Relaxed surfaces of Ti3C2Pt2 (R-3m)

Miller indices refer to the conventional cell with roughly a = 3.0 Å, c = 33.7 Å. A slab's termination, or an adsorbate's site, needn't be the most stable one. Unless it was free, the lattice is the bulk crystal's, which may come from another functional.

A (01-18) slab (8 C, 8 Pt and 12 Ti atoms), relaxed in r2SCAN:
28
Lattice="3.0079 0 0 0 13.2415 0 0 0 21.7665" pbc="T T F"
C 1.504 6.612 7.354
Ti 0 8.007 7.384
C 1.504 3.482 7.509
Ti 0 5.013 7.554
Ti 0 2.061 7.749
Pt 1.504 12.981 7.701
Pt 1.504 10.094 7.962
Ti 1.504 6.615 9.513
C 0 5.2 9.633
C 0 2.119 9.825
Ti 1.504 3.663 9.766
Pt 0 11.682 9.788
Pt 0 8.766 9.913
Ti 1.504 0.705 10.002
Ti 0 5.28 11.765
C 1.504 3.866 11.942
Pt 1.504 10.46 11.853
Ti 0 2.322 12.001
Pt 1.504 7.545 11.979
C 1.504 0.785 12.134
Ti 0 12.612 12.253
Pt 0 9.132 13.805
Ti 1.504 3.924 14.017
Pt 0 6.246 14.066
Ti 1.504 0.972 14.213
C 0 2.503 14.257
Ti 1.504 11.219 14.383
C 0 12.615 14.412

A (01-18) slab with F added as an adsorbate (16 C, 1 F, 16 Pt and 24 Ti atoms), relaxed in r2SCAN with the first 28 atoms held:
57
Lattice="6.0158 0 0 0 13.2415 0 0 0 21.7665" pbc="T T F"
C 1.504 6.612 6.104
C 4.512 6.612 6.104
Ti 0 8.007 6.134
Ti 3.008 8.007 6.134
C 1.504 3.482 6.259
C 4.512 3.482 6.259
Ti 0 5.013 6.304
Ti 3.008 5.013 6.304
Ti 0 2.061 6.499
Ti 3.008 2.061 6.499
Pt 1.504 12.981 6.451
Pt 4.512 12.981 6.451
Pt 1.504 10.094 6.712
Pt 4.512 10.094 6.712
Ti 1.504 6.615 8.263
Ti 4.512 6.615 8.263
C 0 5.2 8.383
C 3.008 5.2 8.383
Ti 1.504 3.663 8.516
Ti 4.512 3.663 8.516
Pt 0 11.682 8.538
Pt 3.008 11.682 8.538
C 0 2.119 8.575
C 3.008 2.119 8.575
Pt 0 8.766 8.663
Pt 3.008 8.766 8.663
Ti 1.504 0.705 8.752
Ti 4.512 0.705 8.752
Ti 0 5.282 10.512
Ti 3.008 5.282 10.512
Pt 1.504 10.47 10.569
Pt 4.512 10.48 10.602
C 1.504 3.866 10.691
C 4.512 3.865 10.692
Pt 1.504 7.547 10.727
Pt 4.512 7.554 10.74
Ti 0 2.325 10.75
Ti 3.008 2.325 10.75
C 1.504 0.776 10.899
C 4.512 0.774 10.893
Ti 0.005 12.601 11.04
Ti 3.003 12.601 11.04
Pt 0.045 9.205 12.502
Pt 2.962 9.205 12.502
Ti 1.504 3.934 12.767
Ti 4.512 3.933 12.767
Pt 3.009 6.265 12.804
Pt 6.014 6.265 12.804
Ti 1.504 0.99 12.972
Ti 4.512 0.983 12.981
C 0 2.517 13.006
C 3.008 2.517 13.006
Ti 4.512 11.248 13.175
C 3.015 12.637 13.168
C 6.009 12.637 13.168
Ti 1.504 11.239 13.521
F 1.504 10.935 15.274

A (01-18) slab with F added as an adsorbate (16 C, 1 F, 16 Pt and 24 Ti atoms), relaxed in r2SCAN with the first 28 atoms held:
57
Lattice="6.0158 0 0 0 13.2415 0 0 0 21.7665" pbc="T T F"
C 1.504 6.612 6.104
C 4.512 6.612 6.104
Ti 0 8.007 6.134
Ti 3.008 8.007 6.134
C 1.504 3.482 6.259
C 4.512 3.482 6.259
Ti 0 5.013 6.304
Ti 3.008 5.013 6.304
Ti 0 2.061 6.499
Ti 3.008 2.061 6.499
Pt 1.504 12.981 6.451
Pt 4.512 12.981 6.451
Pt 1.504 10.094 6.712
Pt 4.512 10.094 6.712
Ti 1.504 6.615 8.263
Ti 4.512 6.615 8.263
C 0 5.2 8.383
C 3.008 5.2 8.383
Ti 1.504 3.663 8.516
Ti 4.512 3.663 8.516
Pt 0 11.682 8.538
Pt 3.008 11.682 8.538
C 0 2.119 8.575
C 3.008 2.119 8.575
Pt 0 8.766 8.663
Pt 3.008 8.766 8.663
Ti 1.504 0.705 8.752
Ti 4.512 0.705 8.752
Ti 0 5.283 10.51
Ti 3.008 5.283 10.508
Pt 1.514 10.491 10.594
Pt 4.501 10.491 10.594
Ti 0 2.329 10.746
C 1.503 3.867 10.691
C 4.513 3.867 10.691
Pt 1.529 7.546 10.728
Pt 4.487 7.546 10.728
Ti 3.008 2.325 10.75
C 1.511 0.777 10.896
C 4.505 0.777 10.896
Ti 0 12.609 11.024
Ti 3.008 12.587 11.087
Pt 0 9.175 12.392
Pt 3.008 9.244 12.533
Ti 1.504 3.941 12.764
Ti 4.512 3.941 12.764
Pt 0 6.281 12.787
Pt 3.008 6.269 12.807
Ti 1.504 0.995 12.973
Ti 4.512 0.995 12.973
C 0 2.523 13.008
C 3.008 2.529 13
C 0 12.711 13.087
C 3.008 12.605 13.257
Ti 1.419 11.25 13.4
Ti 4.597 11.25 13.4
F 0 10.805 14.809

A (01-18) slab (16 C, 16 Pt and 24 Ti atoms), relaxed in r2SCAN with the first 28 atoms held:
56
Lattice="6.0158 0 0 0 13.2415 0 0 0 21.7665" pbc="T T F"
C 1.504 6.612 6.104
C 4.512 6.612 6.104
Ti 0 8.007 6.134
Ti 3.008 8.007 6.134
C 1.504 3.482 6.259
C 4.512 3.482 6.259
Ti 0 5.013 6.304
Ti 3.008 5.013 6.304
Ti 0 2.061 6.499
Ti 3.008 2.061 6.499
Pt 1.504 12.981 6.451
Pt 4.512 12.981 6.451
Pt 1.504 10.094 6.712
Pt 4.512 10.094 6.712
Ti 1.504 6.615 8.263
Ti 4.512 6.615 8.263
C 0 5.2 8.383
C 3.008 5.2 8.383
Ti 1.504 3.663 8.516
Ti 4.512 3.663 8.516
Pt 0 11.682 8.538
Pt 3.008 11.682 8.538
C 0 2.119 8.575
C 3.008 2.119 8.575
Pt 0 8.766 8.663
Pt 3.008 8.766 8.663
Ti 1.504 0.705 8.752
Ti 4.512 0.705 8.752
Ti 0 5.28 10.513
Ti 3.008 5.28 10.513
Pt 1.504 10.46 10.607
Pt 4.512 10.461 10.606
C 1.504 3.865 10.692
C 4.512 3.864 10.692
Pt 1.504 7.545 10.732
Pt 4.512 7.545 10.731
Ti 0 2.322 10.752
Ti 3.008 2.322 10.752
C 1.504 0.786 10.887
C 4.512 0.786 10.887
Ti 0 12.61 11.006
Ti 3.008 12.61 11.006
Pt 0 9.133 12.562
Pt 3.008 9.133 12.562
Ti 1.504 3.925 12.768
Ti 4.512 3.924 12.769
Pt 3.009 6.243 12.818
Pt 6.015 6.243 12.818
Ti 1.504 0.972 12.966
Ti 4.512 0.972 12.966
C 0 2.505 13.009
C 3.007 2.505 13.009
Ti 1.504 11.225 13.141
Ti 4.512 11.221 13.137
C 0.001 12.617 13.169
C 3.007 12.617 13.169
